Relaxed structures from a DFT study of a neutral C atom on Ge's site in clean Ge(001)-2×1

They can include metastable forms and reference structures, such as a clean host or a free molecule. Learned potentials proposed many of the starting structures, and made any amorphous part.

A slab (CGe111H16), relaxed in r2SCAN+rVV10 with the first 32 atoms held:
128
Lattice="11.3144 0 0 0 11.3144 0 0 0 32.5" pbc="T T F"
H 3.415 0.586 6
H 9.072 0.586 6
H 5.071 2.242 6
H 10.728 2.242 6
H 0.586 3.415 6
H 6.244 3.415 6
H 2.242 5.071 6
H 7.899 5.071 6
H 3.415 6.244 6
H 9.072 6.244 6
H 5.071 7.899 6
H 10.728 7.899 6
H 0.586 9.072 6
H 6.244 9.072 6
H 2.242 10.728 6
H 7.899 10.728 6
Ge 4.243 1.414 7
Ge 9.9 1.414 7
Ge 1.414 4.243 7
Ge 7.072 4.243 7
Ge 4.243 7.072 7
Ge 9.9 7.072 7
Ge 1.414 9.9 7
Ge 7.072 9.9 7
Ge 0 0 8.414
Ge 5.657 0 8.414
Ge 2.829 2.829 8.414
Ge 8.486 2.829 8.414
Ge 0 5.657 8.414
Ge 5.657 5.657 8.414
Ge 2.829 8.486 8.414
Ge 8.486 8.486 8.414
Ge 1.413 1.414 9.82
Ge 7.072 1.414 9.822
Ge 4.242 4.243 9.822
Ge 9.898 4.245 9.82
Ge 1.415 7.072 9.822
Ge 7.074 7.069 9.82
Ge 4.244 9.9 9.82
Ge 9.9 9.9 9.822
Ge 2.829 0 11.228
Ge 8.486 0 11.235
Ge 5.656 2.828 11.234
Ge 11.312 2.831 11.226
Ge 2.829 5.657 11.235
Ge 8.486 5.657 11.237
Ge 0.001 8.487 11.234
Ge 5.66 8.484 11.226
Ge 4.238 1.413 12.644
Ge 9.901 1.42 12.642
Ge 1.408 4.241 12.642
Ge 7.069 4.24 12.649
Ge 4.249 7.073 12.642
Ge 9.902 7.074 12.649
Ge 1.419 9.901 12.644
Ge 7.07 9.895 12.642
Ge 0.01 0.012 14.05
Ge 2.821 2.829 14.054
Ge 8.483 2.824 14.061
Ge 5.659 5.66 14.061
Ge 11.313 5.654 14.061
Ge 2.836 8.486 14.054
Ge 8.489 8.49 14.061
Ge 5.647 11.302 14.05
Ge 1.417 1.418 15.482
Ge 7.061 1.396 15.458
Ge 4.229 4.248 15.462
Ge 9.892 4.245 15.476
Ge 1.429 7.066 15.462
Ge 7.08 7.069 15.476
Ge 4.24 9.897 15.482
Ge 9.911 9.919 15.458
Ge 5.638 2.816 16.849
Ge 0.019 8.499 16.849
Ge 2.829 0 16.903
Ge 8.486 0 16.879
Ge 11.309 2.836 16.889
Ge 2.829 5.657 16.899
Ge 8.486 5.657 16.904
Ge 5.663 8.479 16.889
Ge 4.246 1.426 18.306
Ge 9.876 1.435 18.297
Ge 7.037 4.212 18.269
Ge 1.389 4.259 18.314
Ge 4.268 7.055 18.314
Ge 9.935 7.102 18.27
Ge 1.411 9.888 18.306
Ge 7.096 9.88 18.297
Ge 5.722 0.028 19.685
Ge 2.804 2.838 19.713
Ge 8.46 2.856 19.718
Ge 5.655 5.6 19.731
Ge 0.002 5.714 19.731
Ge 2.853 8.476 19.713
Ge 8.511 8.458 19.718
Ge 11.249 11.286 19.685
Ge 1.319 1.42 21.044
Ge 4.339 9.894 21.044
Ge 9.707 4.46 21.103
Ge 7.264 6.854 21.103
Ge 7.09 1.428 21.17
Ge 4.206 4.223 21.176
Ge 1.451 7.091 21.176
Ge 9.882 9.886 21.17
C 8.486 5.657 22.182
Ge 2.829 0 22.404
Ge 11.204 2.949 22.428
Ge 5.768 8.365 22.428
Ge 8.486 0 22.635
Ge 5.707 2.886 22.576
Ge 2.828 5.657 22.648
Ge 11.264 8.429 22.576
Ge 7.341 4.553 23.522
Ge 9.63 6.761 23.522
Ge 10.078 1.29 24.041
Ge 4.253 1.362 23.969
Ge 1.224 4.351 24.005
Ge 4.432 6.964 24.005
Ge 1.403 9.952 23.969
Ge 6.893 10.025 24.041
Ge 9.301 3.498 24.611
Ge 7.67 7.817 24.61
Ge 2.097 2.2 24.768
Ge 3.56 9.115 24.768
Ge 10.707 5.397 25.394
Ge 6.264 5.918 25.393
Ge 0.514 0.388 25.589
Ge 5.143 10.926 25.589

A slab (CGe111H16), relaxed in r2SCAN+rVV10 with the first 32 atoms held:
128
Lattice="11.3144 0 0 0 11.3144 0 0 0 32.5" pbc="T T F"
H 3.415 0.586 6
H 9.072 0.586 6
H 5.071 2.242 6
H 10.728 2.242 6
H 0.586 3.415 6
H 6.244 3.415 6
H 2.242 5.071 6
H 7.899 5.071 6
H 3.415 6.244 6
H 9.072 6.244 6
H 5.071 7.899 6
H 10.728 7.899 6
H 0.586 9.072 6
H 6.244 9.072 6
H 2.242 10.728 6
H 7.899 10.728 6
Ge 4.243 1.414 7
Ge 9.9 1.414 7
Ge 1.414 4.243 7
Ge 7.072 4.243 7
Ge 4.243 7.072 7
Ge 9.9 7.072 7
Ge 1.414 9.9 7
Ge 7.072 9.9 7
Ge 0 0 8.414
Ge 5.657 0 8.414
Ge 2.829 2.829 8.414
Ge 8.486 2.829 8.414
Ge 0 5.657 8.414
Ge 5.657 5.657 8.414
Ge 2.829 8.486 8.414
Ge 8.486 8.486 8.414
Ge 1.415 1.415 9.816
Ge 7.072 1.413 9.824
Ge 4.243 4.243 9.834
Ge 9.9 4.243 9.815
Ge 1.414 7.072 9.824
Ge 7.071 7.071 9.816
Ge 4.243 9.9 9.814
Ge 9.9 9.9 9.827
Ge 2.83 0 11.221
Ge 8.485 0.001 11.24
Ge 0 2.831 11.221
Ge 5.663 2.822 11.246
Ge 2.823 5.663 11.246
Ge 8.485 5.655 11.221
Ge 0.001 8.484 11.24
Ge 5.656 8.486 11.221
Ge 4.24 1.398 12.647
Ge 9.909 1.424 12.64
Ge 1.398 4.24 12.648
Ge 7.086 4.247 12.647
Ge 4.247 7.087 12.647
Ge 9.892 7.062 12.64
Ge 1.423 9.908 12.641
Ge 7.062 9.892 12.641
Ge 0.008 0.009 14.048
Ge 2.819 2.818 14.043
Ge 5.66 5.661 14.046
Ge 8.47 8.47 14.046
Ge 8.514 2.843 14.066
Ge 11.292 5.65 14.069
Ge 2.843 8.515 14.066
Ge 5.649 11.292 14.069
Ge 7.078 1.418 15.43
Ge 4.237 4.239 15.43
Ge 1.415 7.081 15.43
Ge 9.894 9.896 15.421
Ge 1.417 1.416 15.481
Ge 9.903 4.246 15.54
Ge 7.063 7.061 15.482
Ge 4.248 9.902 15.541
Ge 5.659 2.831 16.826
Ge 2.825 5.661 16.825
Ge 11.31 8.494 16.824
Ge 8.488 11.311 16.823
Ge 2.831 0.047 16.941
Ge 0.049 2.828 16.94
Ge 8.438 5.657 16.943
Ge 5.658 8.436 16.943
Ge 9.886 1.386 18.261
Ge 4.279 1.507 18.33
Ge 6.976 4.213 18.337
Ge 1.507 4.276 18.332
Ge 4.213 6.972 18.333
Ge 9.919 7.098 18.262
Ge 1.389 9.887 18.265
Ge 7.098 9.915 18.264
Ge 0.009 0.011 19.675
Ge 5.68 0.018 19.662
Ge 8.429 2.764 19.656
Ge 0.018 5.681 19.662
Ge 2.767 8.424 19.655
Ge 8.517 8.514 19.668
Ge 3.072 3.07 19.855
Ge 5.448 5.449 19.873
Ge 1.492 1.515 20.962
Ge 9.86 4.229 20.952
Ge 7.028 7.051 20.962
Ge 4.207 9.881 20.951
C 4.259 4.251 21.131
Ge 6.995 1.448 21.159
Ge 1.458 6.985 21.158
Ge 9.926 9.917 21.178
Ge 11.288 2.828 22.34
Ge 8.48 5.682 22.339
Ge 5.662 8.51 22.342
Ge 2.797 11.307 22.335
Ge 5.46 3.03 22.377
Ge 3.044 5.449 22.378
Ge 8.46 0.023 22.614
Ge 0.034 8.445 22.613
Ge 4.083 1.495 23.836
Ge 7.15 4.209 23.839
Ge 4.246 7.127 23.833
Ge 9.88 1.54 23.933
Ge 1.539 4.053 23.851
Ge 9.776 7.088 23.936
Ge 1.565 9.843 23.938
Ge 7.134 9.747 23.95
Ge 10.705 4.953 24.642
Ge 4.996 10.663 24.639
Ge 0.709 0.672 24.716
Ge 6.38 6.344 24.697
Ge 2.409 2.367 25.507
Ge 8.916 3.284 25.462
Ge 3.316 8.884 25.461
Ge 8.076 8.034 25.561

A slab (CGe111H16), relaxed in r2SCAN+rVV10 with the first 32 atoms held:
128
Lattice="11.3144 0 0 0 11.3144 0 0 0 32.5" pbc="T T F"
H 3.415 0.586 6
H 9.072 0.586 6
H 5.071 2.242 6
H 10.728 2.242 6
H 0.586 3.415 6
H 6.244 3.415 6
H 2.242 5.071 6
H 7.899 5.071 6
H 3.415 6.244 6
H 9.072 6.244 6
H 5.071 7.899 6
H 10.728 7.899 6
H 0.586 9.072 6
H 6.244 9.072 6
H 2.242 10.728 6
H 7.899 10.728 6
Ge 4.243 1.414 7
Ge 9.9 1.414 7
Ge 1.414 4.243 7
Ge 7.072 4.243 7
Ge 4.243 7.072 7
Ge 9.9 7.072 7
Ge 1.414 9.9 7
Ge 7.072 9.9 7
Ge 0 0 8.414
Ge 5.657 0 8.414
Ge 2.829 2.829 8.414
Ge 8.486 2.829 8.414
Ge 0 5.657 8.414
Ge 5.657 5.657 8.414
Ge 2.829 8.486 8.414
Ge 8.486 8.486 8.414
Ge 1.414 1.415 9.816
Ge 7.072 1.414 9.824
Ge 4.243 4.243 9.834
Ge 9.9 4.243 9.815
Ge 1.414 7.072 9.824
Ge 7.07 7.071 9.816
Ge 4.243 9.901 9.815
Ge 9.9 9.9 9.827
Ge 2.83 0.001 11.221
Ge 8.485 0.001 11.24
Ge -0.001 2.83 11.221
Ge 5.663 2.823 11.246
Ge 2.823 5.663 11.246
Ge 8.486 5.656 11.221
Ge 0.002 8.484 11.24
Ge 5.655 8.486 11.221
Ge 4.24 1.399 12.648
Ge 9.908 1.424 12.642
Ge 1.399 4.239 12.647
Ge 7.088 4.246 12.647
Ge 4.246 7.087 12.648
Ge 9.892 7.062 12.641
Ge 1.425 9.908 12.641
Ge 7.062 9.891 12.641
Ge 0.016 0.015 14.047
Ge 2.826 2.826 14.046
Ge 5.668 5.666 14.043
Ge 8.477 8.477 14.048
Ge 8.508 2.836 14.07
Ge 11.287 5.643 14.066
Ge 2.836 8.508 14.069
Ge 5.643 11.286 14.067
Ge 7.068 1.408 15.432
Ge 4.247 4.249 15.431
Ge 1.404 7.071 15.432
Ge 9.903 9.906 15.421
Ge 1.426 1.421 15.482
Ge 9.9 4.237 15.54
Ge 7.071 7.066 15.481
Ge 4.241 9.896 15.54
Ge 5.654 2.827 16.827
Ge 2.827 5.663 16.826
Ge 11.304 8.49 16.825
Ge 8.49 11.313 16.824
Ge 2.831 0.045 16.943
Ge 0.052 2.827 16.943
Ge 8.44 5.653 16.941
Ge 5.659 8.436 16.94
Ge 9.888 1.387 18.265
Ge 4.274 1.506 18.337
Ge 6.98 4.205 18.33
Ge 1.516 4.272 18.331
Ge 4.213 6.978 18.333
Ge 9.914 7.095 18.267
Ge 1.389 9.879 18.261
Ge 7.103 9.912 18.261
Ge 5.724 0.054 19.656
Ge 8.468 2.805 19.661
Ge 0.063 5.715 19.655
Ge 2.806 8.466 19.662
Ge 8.476 8.477 19.677
Ge 11.289 11.281 19.668
Ge 3.04 3.038 19.872
Ge 5.42 5.412 19.857
Ge 1.43 1.467 20.959
Ge 9.91 4.286 20.951
Ge 6.963 7.002 20.966
Ge 4.249 9.946 20.951
C 4.24 4.223 21.13
Ge 7.044 1.484 21.159
Ge 1.504 7.023 21.159
Ge 9.889 9.87 21.178
Ge 2.797 0.017 22.336
Ge 11.281 2.832 22.34
Ge 8.487 5.699 22.338
Ge 5.647 8.522 22.344
Ge 5.464 3.02 22.374
Ge 3.043 5.435 22.376
Ge 8.47 0.019 22.614
Ge 0.047 8.446 22.612
Ge 4.294 1.324 23.841
Ge 1.371 4.222 23.829
Ge 7.008 4.389 23.834
Ge 4.444 6.93 23.857
Ge 9.973 6.908 23.944
Ge 6.958 9.903 23.931
Ge 1.418 10.014 23.928
Ge 10.068 1.337 23.952
Ge 9.152 3.473 24.64
Ge 3.55 9.077 24.642
Ge 2.159 2.09 24.692
Ge 7.83 7.76 24.715
Ge 10.931 5.152 25.46
Ge 6.136 6.062 25.506
Ge 5.215 10.868 25.463
Ge 0.473 0.397 25.557

A slab (CGe111H16), relaxed in r2SCAN+rVV10 with the first 32 atoms held:
128
Lattice="11.3144 0 0 0 11.3144 0 0 0 32.5" pbc="T T F"
H 3.415 0.586 6
H 9.072 0.586 6
H 5.071 2.242 6
H 10.728 2.242 6
H 0.586 3.415 6
H 6.244 3.415 6
H 2.242 5.071 6
H 7.899 5.071 6
H 3.415 6.244 6
H 9.072 6.244 6
H 5.071 7.899 6
H 10.728 7.899 6
H 0.586 9.072 6
H 6.244 9.072 6
H 2.242 10.728 6
H 7.899 10.728 6
Ge 4.243 1.414 7
Ge 9.9 1.414 7
Ge 1.414 4.243 7
Ge 7.072 4.243 7
Ge 4.243 7.072 7
Ge 9.9 7.072 7
Ge 1.414 9.9 7
Ge 7.072 9.9 7
Ge 0 0 8.414
Ge 5.657 0 8.414
Ge 2.829 2.829 8.414
Ge 8.486 2.829 8.414
Ge 0 5.657 8.414
Ge 5.657 5.657 8.414
Ge 2.829 8.486 8.414
Ge 8.486 8.486 8.414
Ge 1.415 1.415 9.821
Ge 7.071 1.414 9.822
Ge 4.244 4.244 9.822
Ge 9.9 4.242 9.818
Ge 1.414 7.071 9.822
Ge 7.072 7.072 9.827
Ge 4.242 9.9 9.818
Ge 9.899 9.899 9.821
Ge 2.83 -0.001 11.229
Ge -0.001 2.83 11.229
Ge 5.658 2.83 11.233
Ge 2.83 5.658 11.233
Ge 8.491 5.652 11.234
Ge 5.652 8.491 11.234
Ge 11.313 8.485 11.233
Ge 8.485 11.313 11.233
Ge 4.244 1.413 12.641
Ge 9.902 1.414 12.64
Ge 1.413 4.244 12.641
Ge 7.078 4.237 12.648
Ge 4.237 7.078 12.648
Ge 9.905 7.065 12.648
Ge 1.414 9.902 12.64
Ge 7.065 9.905 12.648
Ge 2.821 2.821 14.048
Ge 5.663 5.663 14.046
Ge 8.474 8.473 14.047
Ge 0 0 14.051
Ge 5.658 0.014 14.067
Ge 8.494 2.819 14.064
Ge 0.015 5.659 14.068
Ge 2.819 8.495 14.064
Ge 4.243 4.244 15.436
Ge 9.89 9.89 15.441
Ge 1.411 1.41 15.472
Ge 7.081 1.416 15.495
Ge 9.91 4.239 15.469
Ge 1.416 7.082 15.495
Ge 7.068 7.067 15.479
Ge 4.239 9.91 15.469
Ge 2.824 0.002 16.892
Ge 0.002 2.824 16.891
Ge 5.663 2.874 16.872
Ge 8.495 5.647 16.881
Ge 2.872 5.663 16.873
Ge 5.647 8.495 16.881
Ge 11.269 8.49 16.887
Ge 8.489 11.269 16.887
Ge 4.268 1.442 18.262
Ge 9.888 1.386 18.28
Ge 1.442 4.267 18.263
Ge 7.063 4.283 18.323
Ge 4.283 7.063 18.322
Ge 9.856 7.078 18.326
Ge 1.387 9.888 18.281
Ge 7.079 9.855 18.327
Ge 5.669 0.017 19.669
Ge 8.431 2.77 19.671
Ge 2.924 2.924 19.659
Ge 0.016 5.668 19.669
Ge 2.772 8.43 19.671
Ge 11.28 11.28 19.7
Ge 5.841 5.84 19.821
Ge 8.323 8.322 19.835
C 7.072 7.074 20.925
Ge 1.467 1.471 20.978
Ge 9.8 4.289 20.965
Ge 4.287 9.805 20.965
Ge 7.049 1.386 21.179
Ge 4.334 4.333 21.159
Ge 1.388 7.048 21.179
Ge 9.852 9.851 21.168
Ge 8.275 5.898 22.11
Ge 5.896 8.279 22.108
Ge 11.282 2.879 22.365
Ge 2.873 11.287 22.364
Ge 5.639 2.829 22.603
Ge 2.832 5.638 22.603
Ge 11.299 8.487 22.613
Ge 8.489 11.297 22.614
Ge 7.212 4.301 23.788
Ge 9.654 7.107 23.809
Ge 4.312 7.206 23.784
Ge 7.114 9.648 23.811
Ge 9.88 1.545 23.936
Ge 1.551 9.872 23.938
Ge 4.104 1.459 23.986
Ge 1.466 4.1 23.988
Ge 10.586 4.961 24.577
Ge 4.967 10.579 24.578
Ge 6.37 6.36 24.742
Ge 0.696 0.689 24.768
Ge 8.89 3.344 25.381
Ge 3.354 8.883 25.377
Ge 2.39 2.385 25.599
Ge 8.079 8.071 25.552

A slab (CGe111H16), relaxed in r2SCAN+rVV10 with the first 32 atoms held:
128
Lattice="11.3144 0 0 0 11.3144 0 0 0 32.5" pbc="T T F"
H 3.415 0.586 6
H 9.072 0.586 6
H 5.071 2.242 6
H 10.728 2.242 6
H 0.586 3.415 6
H 6.244 3.415 6
H 2.242 5.071 6
H 7.899 5.071 6
H 3.415 6.244 6
H 9.072 6.244 6
H 5.071 7.899 6
H 10.728 7.899 6
H 0.586 9.072 6
H 6.244 9.072 6
H 2.242 10.728 6
H 7.899 10.728 6
Ge 4.243 1.414 7
Ge 9.9 1.414 7
Ge 1.414 4.243 7
Ge 7.072 4.243 7
Ge 4.243 7.072 7
Ge 9.9 7.072 7
Ge 1.414 9.9 7
Ge 7.072 9.9 7
Ge 0 0 8.414
Ge 5.657 0 8.414
Ge 2.829 2.829 8.414
Ge 8.486 2.829 8.414
Ge 0 5.657 8.414
Ge 5.657 5.657 8.414
Ge 2.829 8.486 8.414
Ge 8.486 8.486 8.414
Ge 1.414 1.414 9.821
Ge 7.072 1.414 9.822
Ge 4.244 4.244 9.821
Ge 9.901 4.243 9.818
Ge 1.415 7.072 9.822
Ge 7.071 7.071 9.827
Ge 4.242 9.901 9.818
Ge 9.899 9.899 9.822
Ge 8.484 -0.001 11.233
Ge 5.658 2.83 11.233
Ge 11.313 2.829 11.229
Ge 2.83 5.658 11.233
Ge 8.491 5.652 11.234
Ge -0.001 8.484 11.233
Ge 5.652 8.491 11.234
Ge 2.829 11.313 11.229
Ge 4.241 1.415 12.64
Ge 9.899 1.415 12.641
Ge 1.415 4.241 12.64
Ge 7.078 4.238 12.648
Ge 4.238 7.078 12.648
Ge 9.906 7.065 12.648
Ge 1.415 9.899 12.641
Ge 7.065 9.906 12.648
Ge 0.008 0.008 14.048
Ge 5.669 5.669 14.047
Ge 8.48 8.48 14.046
Ge 5.649 0.009 14.064
Ge 2.829 2.829 14.051
Ge 8.484 2.814 14.068
Ge 0.01 5.648 14.064
Ge 2.814 8.485 14.067
Ge 4.252 4.253 15.441
Ge 9.899 9.901 15.436
Ge 1.418 1.418 15.472
Ge 7.061 1.413 15.496
Ge 9.905 4.232 15.469
Ge 1.412 7.062 15.495
Ge 7.076 7.075 15.479
Ge 4.233 9.904 15.469
Ge 2.826 0.004 16.891
Ge 0.005 2.826 16.892
Ge 5.652 2.874 16.887
Ge 8.496 5.648 16.881
Ge 2.874 5.654 16.887
Ge 5.649 8.495 16.881
Ge 11.269 8.48 16.872
Ge 8.48 11.271 16.873
Ge 4.255 1.441 18.281
Ge 9.877 1.387 18.264
Ge 1.443 4.255 18.28
Ge 7.065 4.287 18.326
Ge 4.289 7.064 18.327
Ge 9.861 7.079 18.322
Ge 1.387 9.875 18.261
Ge 7.08 9.859 18.322
Ge 5.712 0.056 19.67
Ge 8.475 2.813 19.67
Ge 2.863 2.863 19.7
Ge 0.058 5.712 19.67
Ge 2.812 8.474 19.668
Ge 11.22 11.217 19.659
Ge 5.822 5.819 19.835
Ge 8.303 8.302 19.821
C 7.068 7.071 20.925
Ge 1.355 1.363 20.979
Ge 9.852 4.345 20.965
Ge 4.336 9.858 20.964
Ge 7.096 1.44 21.179
Ge 4.293 4.289 21.168
Ge 1.444 7.093 21.179
Ge 9.811 9.808 21.159
Ge 8.243 5.87 22.111
Ge 5.862 8.249 22.106
Ge 11.261 2.863 22.365
Ge 2.855 11.272 22.365
Ge 5.657 2.842 22.613
Ge 2.848 5.652 22.614
Ge 0.001 8.503 22.603
Ge 8.506 11.309 22.603
Ge 7.037 4.488 23.81
Ge 9.85 6.926 23.791
Ge 4.496 7.028 23.81
Ge 6.941 9.823 23.78
Ge 4.278 1.272 23.94
Ge 1.289 4.256 23.934
Ge 10.042 1.361 23.988
Ge 1.37 10.038 23.987
Ge 9.184 3.555 24.577
Ge 3.565 9.174 24.578
Ge 7.79 7.766 24.741
Ge 2.146 2.125 24.767
Ge 10.806 5.246 25.383
Ge 5.266 10.782 25.377
Ge 0.444 0.437 25.599
Ge 6.073 6.064 25.552

A slab (CGe111H16), relaxed in r2SCAN+rVV10 with the first 32 atoms held:
128
Lattice="11.3144 0 0 0 11.3144 0 0 0 32.5" pbc="T T F"
H 3.415 0.586 6
H 9.072 0.586 6
H 5.071 2.242 6
H 10.728 2.242 6
H 0.586 3.415 6
H 6.244 3.415 6
H 2.242 5.071 6
H 7.899 5.071 6
H 3.415 6.244 6
H 9.072 6.244 6
H 5.071 7.899 6
H 10.728 7.899 6
H 0.586 9.072 6
H 6.244 9.072 6
H 2.242 10.728 6
H 7.899 10.728 6
Ge 4.243 1.414 7
Ge 9.9 1.414 7
Ge 1.414 4.243 7
Ge 7.072 4.243 7
Ge 4.243 7.072 7
Ge 9.9 7.072 7
Ge 1.414 9.9 7
Ge 7.072 9.9 7
Ge 0 0 8.414
Ge 5.657 0 8.414
Ge 2.829 2.829 8.414
Ge 8.486 2.829 8.414
Ge 0 5.657 8.414
Ge 5.657 5.657 8.414
Ge 2.829 8.486 8.414
Ge 8.486 8.486 8.414
Ge 1.417 1.416 9.816
Ge 7.073 1.408 9.827
Ge 4.236 4.245 9.827
Ge 9.907 4.24 9.821
Ge 1.412 7.07 9.822
Ge 7.069 7.079 9.82
Ge 4.244 9.902 9.816
Ge 9.898 9.898 9.822
Ge 2.832 0.003 11.219
Ge 0.016 2.83 11.235
Ge 5.659 2.831 11.229
Ge 2.812 5.655 11.246
Ge 8.483 5.655 11.215
Ge 5.659 8.502 11.235
Ge 11.311 8.483 11.232
Ge 8.483 11.299 11.246
Ge 4.243 1.414 12.634
Ge 9.909 1.413 12.627
Ge 7.077 4.249 12.633
Ge 4.243 7.08 12.628
Ge 9.889 7.061 12.633
Ge 1.419 9.906 12.624
Ge 1.41 4.237 12.688
Ge 7.064 9.898 12.688
Ge 0.008 0 14.034
Ge 8.502 2.833 14.03
Ge 5.655 5.666 14.032
Ge 2.835 8.501 14.032
Ge 5.654 0.044 14.086
Ge 2.866 2.819 14.083
Ge 11.263 5.65 14.08
Ge 8.471 8.43 14.079
Ge 1.411 7.076 15.413
Ge 9.895 9.888 15.415
Ge 1.415 1.412 15.462
Ge 7.087 1.489 15.485
Ge 4.31 4.245 15.484
Ge 9.834 4.234 15.524
Ge 7.053 7.002 15.524
Ge 4.244 9.911 15.462
Ge 8.492 0.001 16.805
Ge 2.829 5.66 16.8
Ge 11.276 8.446 16.806
Ge 2.854 0.029 16.872
Ge -0.001 2.828 16.87
Ge 5.654 8.488 16.87
Ge 5.855 3.023 17.002
Ge 8.284 5.457 17.051
Ge 4.327 1.5 18.241
Ge 9.811 1.461 18.236
C 7.046 4.221 18.221
Ge 1.437 4.271 18.243
Ge 4.281 6.984 18.23
Ge 9.853 7.027 18.243
Ge 1.379 9.872 18.225
Ge 7.096 9.927 18.243
Ge 8.231 2.994 19.434
Ge 5.848 5.436 19.428
Ge 5.67 0.025 19.643
Ge 11.268 0.007 19.628
Ge 2.889 2.882 19.642
Ge 0.016 5.685 19.649
Ge 2.791 8.402 19.618
Ge 8.55 8.54 19.644
Ge 1.448 1.42 20.926
Ge 9.812 4.226 20.863
Ge 7.121 7.002 20.851
Ge 4.217 9.859 20.917
Ge 7.032 1.486 21.07
Ge 4.346 4.261 21.07
Ge 1.396 7.066 21.143
Ge 9.924 9.937 21.145
Ge 11.254 2.797 22.24
Ge 5.654 8.399 22.222
Ge 8.51 5.66 22.335
Ge 2.841 11.295 22.331
Ge 8.467 0.056 22.52
Ge 2.874 5.663 22.522
Ge 5.653 2.843 22.603
Ge 0.003 8.504 22.599
Ge 1.389 4.113 23.786
Ge 7.034 9.767 23.772
Ge 4.06 1.49 23.934
Ge 9.855 1.572 23.898
Ge 7.231 4.227 23.932
Ge 4.227 7.215 23.889
Ge 9.726 7.165 23.932
Ge 1.565 9.876 23.938
Ge 4.912 10.642 24.644
Ge 0.683 0.71 24.672
Ge 10.601 5.016 24.655
Ge 6.366 6.376 24.697
Ge 2.311 2.458 25.461
Ge 8.955 3.292 25.52
Ge 8.001 8.151 25.484
Ge 3.29 8.919 25.505

A slab (CGe111H16), relaxed in r2SCAN+rVV10 with the first 32 atoms held:
128
Lattice="11.3144 0 0 0 11.3144 0 0 0 32.5" pbc="T T F"
H 3.415 0.586 6
H 9.072 0.586 6
H 5.071 2.242 6
H 10.728 2.242 6
H 0.586 3.415 6
H 6.244 3.415 6
H 2.242 5.071 6
H 7.899 5.071 6
H 3.415 6.244 6
H 9.072 6.244 6
H 5.071 7.899 6
H 10.728 7.899 6
H 0.586 9.072 6
H 6.244 9.072 6
H 2.242 10.728 6
H 7.899 10.728 6
Ge 4.243 1.414 7
Ge 9.9 1.414 7
Ge 1.414 4.243 7
Ge 7.072 4.243 7
Ge 4.243 7.072 7
Ge 9.9 7.072 7
Ge 1.414 9.9 7
Ge 7.072 9.9 7
Ge 0 0 8.414
Ge 5.657 0 8.414
Ge 2.829 2.829 8.414
Ge 8.486 2.829 8.414
Ge 0 5.657 8.414
Ge 5.657 5.657 8.414
Ge 2.829 8.486 8.414
Ge 8.486 8.486 8.414
Ge 1.416 1.416 9.816
Ge 7.074 1.407 9.827
Ge 4.236 4.244 9.827
Ge 9.908 4.241 9.82
Ge 1.412 7.069 9.822
Ge 7.069 7.079 9.821
Ge 4.245 9.903 9.816
Ge 9.898 9.898 9.822
Ge 2.832 0.004 11.219
Ge 0.016 2.83 11.235
Ge 5.66 2.831 11.229
Ge 2.813 5.654 11.246
Ge 8.484 5.655 11.215
Ge 5.658 8.502 11.235
Ge 11.311 8.482 11.232
Ge 8.483 11.298 11.246
Ge 4.243 1.415 12.635
Ge 9.908 1.414 12.628
Ge 7.077 4.248 12.632
Ge 4.242 7.081 12.628
Ge 9.89 7.06 12.634
Ge 1.42 9.905 12.624
Ge 1.412 4.235 12.688
Ge 7.066 9.896 12.688
Ge 0.015 0.007 14.033
Ge 8.494 2.827 14.032
Ge 5.662 5.673 14.03
Ge 2.828 8.494 14.035
Ge 5.648 0.037 14.083
Ge 2.873 2.826 14.086
Ge 11.259 5.642 14.08
Ge 8.479 8.434 14.081
Ge 1.401 7.068 15.415
Ge 9.904 9.898 15.413
Ge 1.426 1.415 15.463
Ge 7.073 1.482 15.485
Ge 9.831 4.224 15.525
Ge 4.317 4.259 15.485
Ge 7.063 7.005 15.524
Ge 4.241 9.901 15.462
Ge 8.488 0.003 16.8
Ge 2.83 5.665 16.805
Ge 11.273 8.448 16.807
Ge 2.858 0.024 16.873
Ge 0.003 2.825 16.87
Ge 5.658 8.484 16.87
Ge 5.851 3.027 17.003
Ge 8.287 5.454 17.051
Ge 4.329 1.496 18.243
Ge 9.814 1.453 18.231
C 7.051 4.217 18.221
Ge 1.442 4.267 18.242
Ge 4.29 6.983 18.237
Ge 9.855 7.022 18.244
Ge 1.386 9.864 18.224
Ge 7.102 9.922 18.242
Ge 8.266 3.021 19.429
Ge 5.824 5.401 19.435
Ge 5.713 0.058 19.643
Ge 2.853 2.841 19.645
Ge 0.057 5.719 19.644
Ge 2.836 8.44 19.629
Ge 8.513 8.502 19.65
Ge 11.231 11.276 19.619
Ge 1.364 1.396 20.918
Ge 9.824 4.302 20.854
Ge 7.045 6.99 20.863
Ge 4.241 9.941 20.927
Ge 7.093 1.513 21.069
Ge 4.318 4.2 21.071
Ge 1.455 7.092 21.145
Ge 9.897 9.878 21.144
Ge 11.218 2.832 22.228
Ge 5.616 8.432 22.244
Ge 2.801 0.022 22.333
Ge 8.48 5.693 22.337
Ge 8.495 0.041 22.522
Ge 2.889 5.634 22.52
Ge 5.677 2.82 22.602
Ge 0.023 8.485 22.598
Ge 1.291 4.196 23.771
Ge 6.951 9.863 23.782
Ge 4.331 1.223 23.936
Ge 10.052 1.381 23.896
Ge 7.072 4.39 23.928
Ge 10.007 6.888 23.936
Ge 4.411 7.01 23.904
Ge 1.404 10.039 23.934
Ge 2.168 2.073 24.641
Ge 9.219 3.521 24.697
Ge 7.858 7.758 24.652
Ge 3.552 9.153 24.67
Ge 0.448 0.447 25.506
Ge 10.99 5.16 25.485
Ge 6.136 6.112 25.521
Ge 5.296 10.784 25.46
